Relaxed structures from a DFT study of a Ge dangling bond (backed by three Ge) near the interface of Al2O3 on Ge(001)

They can include metastable forms and reference structures, such as a clean host or a free molecule. Learned potentials proposed many of the starting structures, and made any amorphous part.

A reaction's end (Al52Ge96H5O91, net moment 1 μB), relaxed in r2SCAN:
244
Lattice="11.3521 0 0 0 11.3521 0 0.9681 0.4424 29.8057" pbc="T T T"
O 8.532 8.746 0.086
Ge 5.026 10.573 0.424
Ge 2.066 1.96 0.526
Ge 4.403 4.231 0.49
Ge 7.484 1.426 0.691
Ge 10.598 4.878 0.733
Ge 1.08 6.54 0.815
Ge 7.469 7.444 0.833
Ge 9.886 9.709 0.88
Ge 3.361 0.318 1.894
Ge 5.98 2.933 1.923
Ge 0.303 3.034 1.919
Ge 3.083 5.739 1.959
Ge 5.837 8.798 1.976
Ge 8.854 5.852 2.103
Ge 0.247 8.47 2.077
Ge 8.78 0.065 2.191
Ge 1.765 10.119 3.222
Ge 4.475 7.252 3.333
Ge 10.292 1.552 3.388
Ge 7.347 4.407 3.372
Ge 4.644 1.59 3.505
Ge 1.767 4.302 3.466
Ge 7.343 9.998 3.539
Ge 10.195 7.226 3.625
Ge 0.371 0.132 4.778
Ge 8.81 2.971 4.783
Ge 5.941 5.851 4.782
Ge 3.092 8.676 4.763
Ge 5.992 0.123 4.911
Ge 3.168 2.94 4.907
Ge 0.323 5.74 4.871
Ge 8.777 8.643 4.974
Ge 1.706 7.235 6.237
Ge 4.531 10.039 6.243
Ge 1.743 1.512 6.289
Ge 7.429 1.557 6.272
Ge 4.567 4.421 6.256
Ge 10.228 4.351 6.258
Ge 7.351 7.195 6.306
Ge 10.261 10.1 6.252
Ge 8.85 0.149 7.693
Ge 0.291 2.941 7.677
Ge 5.985 2.98 7.664
Ge 3.135 5.823 7.665
Ge 8.814 5.774 7.671
Ge 0.282 8.636 7.664
Ge 5.945 8.645 7.688
Ge 3.151 11.438 7.687
Ge 4.574 1.526 9.087
Ge 10.253 1.546 9.13
Ge 1.716 4.382 9.09
Ge 7.42 4.361 9.088
Ge 4.537 7.226 9.096
Ge 10.213 7.21 9.102
Ge 1.712 10.037 9.074
Ge 7.397 10.068 9.094
Ge 5.99 5.797 10.447
Ge 3.103 2.899 10.495
Ge 8.815 2.952 10.527
Ge 11.649 5.8 10.529
Ge 3.1 8.628 10.494
Ge 8.797 8.637 10.526
Ge 6.015 11.506 10.542
Ge 11.689 11.464 10.497
Ge 4.582 4.338 11.797
Ge 10.257 4.332 11.943
Ge 7.348 7.196 11.924
Ge 4.51 10.068 11.866
Ge 10.254 10.086 11.894
Ge 1.704 1.49 12.004
Ge 7.451 1.556 12.011
Ge 1.698 7.252 11.962
Ge 3.17 5.717 13.187
Ge 5.968 3.028 13.331
Ge 8.819 5.776 13.295
Ge 5.855 8.631 13.274
Ge 11.565 2.839 13.438
Ge 11.641 8.741 13.382
Ge 3.162 11.413 13.418
Ge 8.964 11.513 13.402
Ge 7.366 10.053 14.547
Ge 1.813 4.283 14.612
Ge 4.425 7.154 14.677
Ge 10.177 7.267 14.676
Ge 4.706 1.456 14.762
Ge 7.446 4.38 14.791
Ge 1.658 10.142 14.969
Ge 10.134 1.626 15.14
Ge 11.706 5.788 15.803
Ge 6.596 0.473 16.006
Ge 6.214 6.097 15.999
Ge 8.562 8.578 16.009
Ge 3.127 2.787 16.101
Ge 2.727 8.221 16.11
Ge 7.975 2.541 16.369
Ge 0.568 0.457 16.579
O 7.376 7.331 16.652
O 1.396 6.993 16.779
H 4.299 11.126 16.784
H 10.987 5.054 16.947
O 1.755 1.939 17.079
O 9.114 9.515 17.349
O 6.368 3.131 17.372
O 3.708 8.474 17.473
O 3.597 3.54 17.649
O 5.791 5.864 17.738
O 4.216 11.057 17.741
O 8.708 2.342 18.057
O 11.693 11.049 18.11
H 4.844 0.428 18.192
O 6.486 9.278 18.213
Al 5.245 4.248 18.396
Al 6.54 7.451 18.546
Al 1.826 3.156 18.57
Al 0.984 6.764 18.568
Al 4.724 9.337 18.584
O 1.677 5.087 18.785
Al 7.028 2.35 18.937
O 5.848 1.058 19.047
O 11.399 3.06 18.993
Al 8.355 9.391 18.963
O 1.262 8.351 19.124
O 10.741 6.214 19.317
O 8.123 7.6 19.353
Al 11.695 9.793 19.378
Al 9.858 2.218 19.539
O 5.081 7.805 19.58
O 6.527 3.843 19.749
O 4.354 4.816 19.819
O 10.067 9.167 19.814
Al 11.168 4.585 20.031
O 4.478 10.356 20.065
O 7.763 10.623 20.103
O 2.496 3.016 20.218
Al 6.074 11.18 20.25
O 8.066 1.856 20.332
Al 2.691 4.942 20.311
Al 9.762 7.446 20.305
O 10.258 0.712 20.571
O 9.717 3.744 20.657
O 1.355 10.697 20.708
O 2.923 6.601 21.038
Al 5.59 4.447 21.143
Al 3.086 10.473 21.148
Al 4.494 7.532 21.214
O 1.043 4.97 21.268
Al 8.551 0.318 21.38
Al 8.347 3.121 21.574
Al 11.62 0.451 21.659
O 5.631 6.161 21.68
O 11.156 7.388 21.711
O 8.759 6.983 21.8
Al 2.709 2.411 21.881
Al 1.384 6.621 21.917
O 3.43 0.67 22.05
O 3.474 8.971 22.047
O 6.277 11.57 21.993
O 4.537 3.319 22.067
O 6.26 8.551 22.138
O 0.954 1.915 22.326
O 7.222 4.222 22.33
Al 7.054 7.006 22.278
O 8.797 1.704 22.568
O 8.505 10.364 22.722
Al 10.022 7.114 23.045
Al 4.911 0.621 23.065
Al 6.775 9.879 23.157
O 11.275 10.904 23.166
O 2.561 3.265 23.512
O 1.73 6.687 23.576
Al 4.282 3.473 23.823
Al 3.862 9.07 23.78
O 7.39 6.45 23.948
O 5.115 10.397 23.871
Al 9.772 10.263 24.005
Al 0.885 2.701 24.06
Al 7.106 4.595 24.098
O 10.379 5.795 24.223
O 10.002 8.46 24.181
O 4.83 1.846 24.321
Al 8.861 1.849 24.282
O 10.292 2.9 24.438
O 4.446 7.617 24.433
O 5.3 4.783 24.529
O 7.372 2.775 24.584
Al 1.053 10.922 24.568
Al 12.128 5.931 24.718
O 2.59 10.023 24.655
O 7.138 9.124 24.87
O 9.027 11.592 25.015
O 1.314 1.242 25.064
O 0.859 4.25 25.194
Al 9.938 4.412 25.397
Al 7.645 7.463 25.382
Al 4.907 6.342 25.456
O 11.206 10.079 25.585
O 8.157 4.728 25.674
Al 10.72 8.258 25.943
Al 5.172 1.482 26.064
O 12.024 6.986 26.138
O 6.575 11.739 26.199
Al 7.302 3.259 26.341
Al 6.424 9.98 26.304
O 9.049 7.641 26.418
Al 3.245 10.15 26.377
O 3.722 0.584 26.467
O 6.349 6.874 26.485
O 2.762 3.101 26.662
O 3.774 5.88 26.734
Al 2.121 1.446 26.768
O 5.65 2.996 26.827
Al 8.391 11.695 26.752
O 8.496 2.163 26.952
Al 0.908 3.846 26.968
O 2.756 8.512 26.978
O 4.879 9.606 26.982
O 10.445 4.062 27.059
O 1.69 10.974 27.233
Al 2.147 6.836 27.275
O 7.921 9.971 27.349
Al 11.261 10.58 27.444
O 11.937 2.175 27.504
Al 3.467 4.347 27.62
O 9.984 11.754 27.592
O 10.717 8.911 27.66
Al 10.138 2.287 27.781
O 1.776 5.091 27.877
Al 8.987 8.667 27.955
Al 6.402 6.82 28.29
Al 3.887 8.615 28.445
O 6.254 5.184 28.89
O 8.009 7.455 28.906
H 5.549 10.534 28.876
O 2.614 1.36 28.994
O 2.556 7.324 28.982
Al 2.136 11.039 29.002
O 5.255 7.789 29.081
H 10.978 5.048 29.168
O 11.772 10.796 29.314
O 3.961 3.771 29.372
O 9.625 2.605 29.455
O 3.299 9.921 29.469
O 7.327 0.747 29.67

A reaction's end (Al52Ge96H5O91, net moment 1 μB), relaxed in r2SCAN:
244
Lattice="11.3521 0 0 0 11.3521 0 0.9681 0.4424 29.8057" pbc="T T T"
O 8.53 8.744 0.076
Ge 5.021 10.583 0.419
Ge 2.06 1.961 0.512
Ge 4.398 4.234 0.489
Ge 7.476 1.431 0.686
Ge 10.589 4.885 0.73
Ge 1.072 6.544 0.815
Ge 7.461 7.448 0.835
Ge 9.881 9.712 0.878
Ge 3.347 0.321 1.885
Ge 5.97 2.935 1.923
Ge 0.29 3.032 1.905
Ge 3.072 5.74 1.96
Ge 5.825 8.803 1.97
Ge 8.841 5.854 2.101
Ge 0.235 8.472 2.08
Ge 8.767 0.067 2.187
Ge 1.749 10.127 3.22
Ge 4.461 7.26 3.331
Ge 10.278 1.558 3.383
Ge 7.331 4.414 3.37
Ge 4.623 1.595 3.5
Ge 1.747 4.302 3.461
Ge 7.324 10.003 3.538
Ge 10.176 7.23 3.624
Ge 0.351 0.135 4.775
Ge 8.789 2.974 4.775
Ge 5.921 5.854 4.78
Ge 3.07 8.681 4.759
Ge 5.966 0.127 4.909
Ge 3.146 2.942 4.906
Ge 0.301 5.742 4.87
Ge 8.756 8.646 4.974
Ge 1.684 7.242 6.232
Ge 4.499 10.048 6.246
Ge 1.718 1.517 6.29
Ge 7.405 1.564 6.263
Ge 4.544 4.425 6.254
Ge 10.2 4.356 6.257
Ge 7.327 7.199 6.308
Ge 10.239 10.105 6.25
Ge 8.818 0.152 7.681
Ge 0.263 2.945 7.676
Ge 5.957 2.978 7.659
Ge 3.106 5.826 7.658
Ge 8.784 5.774 7.679
Ge 0.255 8.636 7.662
Ge 5.914 8.65 7.684
Ge 3.115 11.443 7.701
Ge 4.546 1.537 9.093
Ge 10.214 1.55 9.121
Ge 1.687 4.389 9.087
Ge 7.381 4.357 9.094
Ge 4.506 7.23 9.089
Ge 10.187 7.213 9.106
Ge 1.665 10.04 9.089
Ge 7.366 10.075 9.085
Ge 5.948 5.798 10.446
Ge 3.066 2.91 10.497
Ge 8.782 2.947 10.532
Ge 11.618 5.795 10.534
Ge 3.069 8.627 10.493
Ge 8.749 8.632 10.515
Ge 5.981 11.502 10.538
Ge 11.621 11.466 10.507
Ge 4.533 4.363 11.813
Ge 7.314 7.188 11.92
Ge 4.481 10.064 11.866
Ge 10.163 10.095 11.908
Ge 1.646 1.504 11.989
Ge 7.406 1.553 12.014
Ge 10.216 4.333 11.952
Ge 1.666 7.255 11.965
Ge 3.129 5.736 13.237
Ge 5.95 3.062 13.316
Ge 8.768 5.76 13.306
Ge 5.813 8.604 13.273
Ge 11.587 8.745 13.35
Ge 3.099 11.419 13.374
Ge 11.502 2.824 13.452
Ge 8.856 11.485 13.456
Ge 1.742 4.286 14.626
Ge 7.255 10.007 14.621
Ge 4.632 1.495 14.672
Ge 4.435 7.146 14.737
Ge 10.148 7.27 14.656
Ge 7.477 4.299 14.835
Ge 1.625 10.121 14.918
Ge 10.086 1.581 15.173
Ge 11.674 5.82 15.823
Ge 6.252 6.049 15.981
Ge 8.558 8.559 16.02
Ge 6.254 0.332 16.077
Ge 3.085 2.795 16.078
Ge 2.708 8.259 16.122
Ge 7.908 2.354 16.4
Ge 0.552 0.407 16.57
O 7.423 7.262 16.685
O 1.394 7.006 16.813
H 4.03 11.117 16.902
H 10.953 5.118 16.987
O 1.773 1.886 17.094
O 4.897 11.067 17.325
O 9.17 9.461 17.363
O 6.312 3.054 17.458
O 3.488 8.886 17.514
O 3.579 3.525 17.645
O 5.776 5.849 17.721
O 8.715 2.339 18.101
O 11.733 10.993 18.111
O 6.578 9.23 18.194
Al 5.233 4.253 18.392
Al 6.599 7.399 18.526
Al 4.828 9.355 18.5
H 5.214 1.022 18.59
Al 1.834 3.131 18.563
Al 0.97 6.736 18.582
O 1.671 5.062 18.801
Al 7.113 2.486 19.004
O 11.414 3.037 19.004
Al 8.393 9.366 18.97
O 1.248 8.291 19.212
O 5.855 1.21 19.295
O 10.737 6.183 19.34
O 8.147 7.575 19.383
Al 11.709 9.757 19.39
O 5.079 7.813 19.497
Al 9.882 2.21 19.561
O 6.595 3.972 19.756
O 4.36 4.793 19.829
O 10.073 9.159 19.845
O 4.48 10.426 19.927
Al 11.194 4.565 20.041
O 7.771 10.646 20.081
O 2.514 2.988 20.213
Al 2.696 4.915 20.317
Al 9.78 7.425 20.328
Al 6.09 11.13 20.327
O 8.061 1.881 20.392
O 10.265 0.704 20.581
O 9.755 3.724 20.69
O 1.374 10.694 20.699
O 2.932 6.587 21.024
Al 4.487 7.518 21.139
Al 3.112 10.479 21.089
Al 5.62 4.474 21.154
O 1.066 4.948 21.285
Al 8.578 0.321 21.398
Al 8.396 3.128 21.639
O 5.648 6.198 21.65
Al 11.639 0.439 21.662
O 11.167 7.371 21.723
O 8.775 6.972 21.819
Al 2.726 2.399 21.88
Al 1.395 6.61 21.912
O 3.468 0.659 22.019
O 3.541 8.988 21.984
O 6.291 11.549 22.03
O 4.569 3.33 22.066
O 6.317 8.593 22.105
O 0.976 1.901 22.326
O 7.246 4.238 22.344
Al 7.068 7.031 22.277
O 8.833 1.691 22.602
O 8.53 10.364 22.724
Al 4.912 0.604 23.088
Al 10.035 7.107 23.058
Al 6.803 9.88 23.183
O 11.294 10.894 23.165
O 2.585 3.252 23.505
O 1.748 6.688 23.571
Al 3.874 9.06 23.749
Al 4.304 3.471 23.822
O 7.387 6.463 23.949
O 5.123 10.381 23.881
Al 9.795 10.26 24.015
Al 0.907 2.698 24.065
Al 7.117 4.608 24.108
O 10.396 5.789 24.228
O 10.013 8.456 24.187
O 4.843 1.841 24.324
Al 8.878 1.847 24.319
O 10.309 2.904 24.447
O 4.46 7.61 24.402
O 5.311 4.786 24.528
O 7.385 2.783 24.581
O 2.603 10.012 24.633
Al 1.068 10.918 24.571
Al 12.149 5.929 24.716
O 7.153 9.125 24.877
O 9.038 11.579 25.024
O 1.332 1.238 25.065
O 0.889 4.247 25.188
Al 9.948 4.416 25.402
Al 7.654 7.462 25.391
Al 4.911 6.349 25.451
O 11.215 10.078 25.582
O 8.166 4.737 25.678
Al 10.729 8.254 25.948
Al 5.183 1.477 26.072
O 12.034 6.984 26.134
O 6.587 11.735 26.202
Al 7.313 3.261 26.341
Al 6.435 9.977 26.316
O 9.059 7.637 26.424
Al 3.258 10.14 26.365
O 3.733 0.576 26.458
O 6.351 6.878 26.483
O 2.777 3.098 26.664
O 3.776 5.881 26.723
Al 2.138 1.442 26.783
O 5.666 2.991 26.827
Al 8.402 11.686 26.762
O 8.522 2.161 26.918
Al 0.922 3.844 26.965
O 2.767 8.506 26.967
O 4.887 9.599 26.976
O 10.461 4.068 27.057
O 1.7 10.966 27.227
Al 2.152 6.835 27.275
O 7.931 9.966 27.354
Al 11.271 10.579 27.449
O 11.943 2.174 27.497
Al 3.474 4.352 27.621
O 9.992 11.752 27.599
O 10.729 8.91 27.659
Al 10.149 2.287 27.781
O 1.784 5.091 27.872
Al 8.999 8.664 27.967
Al 6.403 6.818 28.291
Al 3.887 8.611 28.445
O 6.246 5.182 28.881
O 8.009 7.451 28.905
H 5.546 10.542 28.871
O 2.623 1.357 28.97
O 2.55 7.329 28.978
Al 2.143 11.034 29.001
O 5.255 7.785 29.078
H 10.974 5.066 29.16
O 11.779 10.796 29.312
O 9.61 2.613 29.441
O 3.961 3.773 29.363
O 3.305 9.918 29.466
O 7.322 0.756 29.653

A reaction's end (Al52Ge96H5O91, net moment 1 μB), relaxed in r2SCAN under constraints:
244
Lattice="11.3521 0 0 0 11.3521 0 0.9681 0.4424 29.8057" pbc="T T T"
O 8.535 8.768 0.093
Ge 5.031 10.58 0.434
Ge 2.077 1.968 0.521
Ge 4.41 4.237 0.488
Ge 7.5 1.427 0.704
Ge 10.601 4.88 0.727
Ge 1.081 6.542 0.814
Ge 7.475 7.461 0.833
Ge 9.895 9.725 0.881
Ge 3.362 0.322 1.897
Ge 5.986 2.936 1.922
Ge 0.303 3.033 1.911
Ge 3.085 5.739 1.958
Ge 5.838 8.8 1.983
Ge 8.856 5.856 2.097
Ge 0.251 8.474 2.074
Ge 8.782 0.062 2.208
Ge 1.769 10.118 3.223
Ge 4.478 7.248 3.334
Ge 10.3 1.551 3.39
Ge 7.351 4.409 3.372
Ge 4.649 1.591 3.505
Ge 1.767 4.299 3.461
Ge 7.343 9.992 3.549
Ge 10.197 7.227 3.621
Ge 0.373 0.127 4.78
Ge 8.814 2.968 4.781
Ge 5.941 5.846 4.784
Ge 3.094 8.672 4.764
Ge 5.991 0.121 4.914
Ge 3.167 2.936 4.904
Ge 0.322 5.735 4.867
Ge 8.777 8.634 4.977
Ge 1.707 7.227 6.235
Ge 4.532 10.034 6.245
Ge 1.746 1.505 6.29
Ge 7.432 1.553 6.272
Ge 10.23 4.344 6.258
Ge 4.564 4.416 6.255
Ge 7.352 7.186 6.309
Ge 10.261 10.093 6.251
Ge 8.848 0.136 7.693
Ge 0.292 2.931 7.678
Ge 5.982 2.973 7.659
Ge 3.132 5.815 7.667
Ge 8.81 5.758 7.672
Ge 0.28 8.625 7.661
Ge 5.945 8.637 7.689
Ge 3.149 11.428 7.69
Ge 4.58 1.513 9.082
Ge 10.251 1.534 9.128
Ge 1.718 4.368 9.095
Ge 7.406 4.352 9.09
Ge 4.535 7.22 9.096
Ge 10.214 7.192 9.095
Ge 1.707 10.023 9.074
Ge 7.4 10.051 9.099
Ge 3.12 2.889 10.495
Ge 8.796 2.93 10.518
Ge 5.984 5.797 10.454
Ge 11.644 5.785 10.53
Ge 3.097 8.618 10.496
Ge 8.792 8.601 10.525
Ge 11.681 11.446 10.498
Ge 6.012 11.489 10.541
Ge 4.592 4.329 11.809
Ge 10.211 4.333 11.924
Ge 7.343 7.179 11.948
Ge 10.254 10.043 11.886
Ge 4.507 10.057 11.87
Ge 1.723 1.464 11.986
Ge 7.437 1.541 12.017
Ge 1.698 7.236 11.96
Ge 3.169 5.704 13.191
Ge 8.778 5.73 13.336
Ge 5.854 8.631 13.288
Ge 11.567 2.841 13.356
Ge 5.966 3.018 13.352
Ge 11.643 8.712 13.386
Ge 3.18 11.407 13.432
Ge 8.905 11.417 13.378
Ge 1.746 4.286 14.573
Ge 7.3 10.058 14.639
Ge 4.462 7.117 14.678
Ge 10.154 7.255 14.668
Ge 4.703 1.466 14.783
Ge 7.472 4.272 14.875
Ge 10.286 1.439 14.988
Ge 1.725 10.064 14.963
Ge 11.667 5.78 15.815
Ge 3.019 2.757 16.016
Ge 6.259 6.056 15.999
Ge 8.557 8.558 16.025
Ge 6.543 0.531 16.077
Ge 2.764 8.155 16.149
Ge 8.355 2.343 16.186
Ge 0.622 0.348 16.554
O 7.428 7.26 16.674
O 1.376 6.965 16.78
H 10.967 5.025 16.957
O 1.748 1.847 17.063
O 9.149 9.477 17.361
O 4.415 10.895 17.437
H 3.503 11.198 17.412
O 3.385 3.636 17.537
O 6.102 3.209 17.568
O 3.611 8.334 17.606
O 5.68 5.923 17.706
O 8.732 2.485 17.948
O 11.685 11.019 18.108
Al 4.958 4.334 18.206
O 6.508 9.254 18.161
H 5.219 0.848 18.46
Al 4.727 9.376 18.474
Al 1.793 3.177 18.559
Al 0.989 6.753 18.588
Al 6.526 7.449 18.562
O 1.711 5.105 18.817
Al 7.055 2.496 18.875
O 11.402 3.065 18.984
Al 8.362 9.355 18.964
O 5.89 1.097 19.135
O 1.237 8.336 19.152
O 10.744 6.195 19.331
O 8.119 7.573 19.357
Al 11.678 9.776 19.402
Al 9.867 2.21 19.542
O 5.104 7.855 19.591
O 4.439 4.724 19.81
O 10.054 9.149 19.837
O 4.447 10.391 19.987
O 8.158 1.745 20.132
O 6.853 3.767 20.113
Al 11.146 4.573 20.067
O 7.743 10.566 20.112
O 2.52 2.997 20.188
Al 2.736 4.909 20.326
Al 9.757 7.423 20.321
Al 6.068 11.096 20.282
O 10.299 0.694 20.584
O 9.693 3.726 20.633
O 1.366 10.688 20.701
O 2.954 6.566 21.042
Al 3.096 10.479 21.125
Al 5.642 4.466 21.199
Al 4.503 7.554 21.208
Al 8.574 0.338 21.325
O 1.063 4.93 21.277
Al 8.135 3.206 21.364
Al 11.65 0.443 21.666
O 5.624 6.188 21.673
O 11.164 7.35 21.722
O 8.754 6.996 21.82
Al 2.706 2.423 21.883
Al 1.397 6.583 21.921
O 3.426 0.678 22.039
O 3.495 8.986 22.032
O 6.232 11.55 21.986
O 4.51 3.373 22.075
O 6.272 8.565 22.16
O 0.959 1.921 22.314
Al 7.05 7.002 22.312
O 7.235 4.309 22.444
O 8.602 1.785 22.452
O 8.51 10.409 22.71
Al 4.891 0.627 23.076
Al 10.02 7.121 23.059
Al 6.782 9.907 23.162
O 11.283 10.91 23.167
O 2.546 3.271 23.517
O 1.746 6.659 23.58
Al 4.266 3.506 23.836
Al 3.865 9.086 23.776
O 5.109 10.413 23.89
Al 0.865 2.708 24.049
O 7.373 6.492 23.994
Al 9.766 10.295 24.004
Al 8.805 1.894 24.16
Al 7.107 4.624 24.167
O 10.373 5.813 24.244
O 10.002 8.484 24.178
O 4.821 1.872 24.312
O 10.266 2.904 24.384
O 4.442 7.64 24.442
O 7.354 2.785 24.646
O 5.284 4.807 24.56
Al 1.051 10.932 24.573
Al 12.121 5.937 24.727
O 2.586 10.031 24.652
O 7.147 9.174 24.88
O 9.017 11.662 24.974
O 1.302 1.254 25.062
O 0.831 4.248 25.194
Al 9.937 4.4 25.389
Al 7.639 7.515 25.402
Al 4.91 6.372 25.468
O 11.195 10.099 25.586
O 8.162 4.739 25.718
Al 10.72 8.276 25.946
Al 5.166 1.516 26.058
O 12.03 7.003 26.141
O 6.57 0.424 26.197
Al 6.425 10.023 26.315
Al 7.298 3.27 26.392
O 9.049 7.678 26.428
Al 3.254 10.16 26.374
O 3.722 0.599 26.45
O 6.346 6.917 26.503
O 2.764 3.111 26.638
O 3.784 5.898 26.747
Al 8.396 11.745 26.726
Al 2.123 1.457 26.756
O 5.62 3.032 26.846
Al 0.914 3.849 26.969
O 2.77 8.522 26.979
O 4.885 9.632 27.001
O 8.459 2.184 27.065
O 10.446 4.047 27.056
O 1.697 10.983 27.231
Al 2.157 6.842 27.276
O 7.93 10.016 27.347
Al 11.266 10.6 27.439
O 11.954 2.183 27.523
O 9.997 0.427 27.557
Al 3.494 4.343 27.6
O 10.725 8.933 27.667
Al 10.145 2.295 27.8
O 1.79 5.093 27.869
Al 8.99 8.707 27.958
Al 6.4 6.847 28.303
Al 3.886 8.632 28.454
O 6.271 5.206 28.901
O 8.007 7.491 28.908
H 5.555 10.543 28.885
O 2.641 1.367 28.989
O 2.548 7.339 28.983
Al 2.138 11.054 29
O 5.247 7.802 29.104
H 10.986 5.059 29.158
O 11.771 10.827 29.315
O 3.972 3.777 29.37
O 9.681 2.586 29.499
O 3.291 9.931 29.482
O 7.335 0.75 29.694
